Relaxed crystal structures

AgHg2AlS4 (I-4), relaxed in r2SCAN:
{"group": "I-4", "cell": {"a": 5.714, "c": 11.526}, "sites": [["Ag", "2a", 0, 0, 0], ["Hg", "2b", 0, 0, 0.5], ["Hg", "2c", 0, 0.5, 0.25], ["Al", "2d", 0, 0.5, 0.75], ["S", "8g", 0.2248, 0.2718, 0.8659]]}

AgCd2AlS4 (I-4), relaxed in r2SCAN:
{"group": "I-4", "cell": {"a": 5.689, "c": 11.491}, "sites": [["Ag", "2a", 0, 0, 0], ["Cd", "2b", 0, 0, 0.5], ["Cd", "2c", 0, 0.5, 0.25], ["Al", "2d", 0, 0.5, 0.75], ["S", "8g", 0.229, 0.2728, 0.8656]]}
